Relaxed structures: R-3m GaGeTe(0001) on P63mc CdS(10-10)

2 cells of GaGeTe(0001) on 1 of CdS(10-10), with [1-210] along [1-210]; the film is strained by +2.4% and −3.7% in the plane and +0.5% along its normal. The learned potential PET-MAD placed the film on the substrate, for up to three pairs of terminations. DFT then relaxed up to 6 Å on each side of the interface, with the rest of the substrate held and the rest of the film rigid, and the same atoms of each slab alone.

The interface (12 Cd, 8 Ga, 8 Ge, 12 S and 8 Te atoms), relaxed in r2SCAN+rVV10:
48
Lattice="4.1492 0 0 0 6.7608 0 0 0 56" pbc="T T F"
S 2.075 4.019 6.934
Cd 2.078 6.305 7.686
Cd 0 3.365 8.174
S 0.002 0.775 8.323
S 0 4.176 10.639
Cd 0 6.713 10.742
S 2.075 0.842 11.866
Cd 2.075 3.383 11.866
Cd 2.075 0.003 14.262
S 2.075 4.223 14.262
S 0 0.842 15.459
Cd 0 3.383 15.459
Cd 0 0.003 17.855
S 0 4.223 17.855
S 2.075 0.842 19.053
Cd 2.075 3.383 19.053
Cd 2.075 0.003 21.448
S 2.075 4.223 21.448
S 0 0.834 22.62
Cd 0 3.373 22.624
Cd 4.148 0.016 25.031
S 4.149 4.19 25.049
Cd 2.074 3.084 25.91
S 2.074 0.664 26.264
Te 0 0.02 29.059
Te 2.075 3.466 29.078
Ga 0.001 2.315 30.306
Ga 2.075 5.784 30.362
Ge 0 2.377 32.745
Ge 2.075 5.75 32.775
Ge 2.075 1.288 33.568
Ge 0 4.668 33.568
Ga 2.076 1.284 35.992
Ga 0.002 4.665 35.992
Te 0.001 0.201 37.264
Te 2.075 3.581 37.264
Te 2.077 1.203 40.858
Te 0.003 4.583 40.858
Ga 0.003 0.12 42.13
Ga 2.077 3.501 42.13
Ge 0.001 0.122 44.553
Ge 2.075 3.503 44.553
Ge 0 2.419 45.374
Ge 2.074 5.799 45.374
Ga 0.004 2.459 47.796
Ga 2.079 5.839 47.796
Te 2.079 1.378 49.065
Te 0.005 4.758 49.065

The strained slab of R-3m GaGeTe(0001) alone (8 Ga, 8 Ge and 8 Te atoms), relaxed in r2SCAN+rVV10:
24
Lattice="4.1492 0 0 0 6.7608 0 0 0 33.6" pbc="T T F"
Te 0 0.046 6.8
Te 2.075 3.427 6.8
Ga 0 2.346 8.071
Ga 2.075 5.727 8.071
Ge 4.149 2.382 10.497
Ge 2.074 5.763 10.497
Ge 2.074 1.297 11.308
Ge 4.149 4.677 11.308
Ga 2.076 1.293 13.732
Ga 0.001 4.673 13.732
Te 0 0.209 15.004
Te 2.075 3.59 15.004
Te 2.077 1.212 18.598
Te 0.002 4.592 18.598
Ga 0.002 0.129 19.87
Ga 2.077 3.509 19.87
Ge 0 0.131 22.293
Ge 2.075 3.511 22.293
Ge 4.149 2.428 23.114
Ge 2.074 5.808 23.114
Ga 0.004 2.467 25.536
Ga 2.079 5.848 25.536
Te 2.079 1.386 26.805
Te 0.004 4.767 26.805
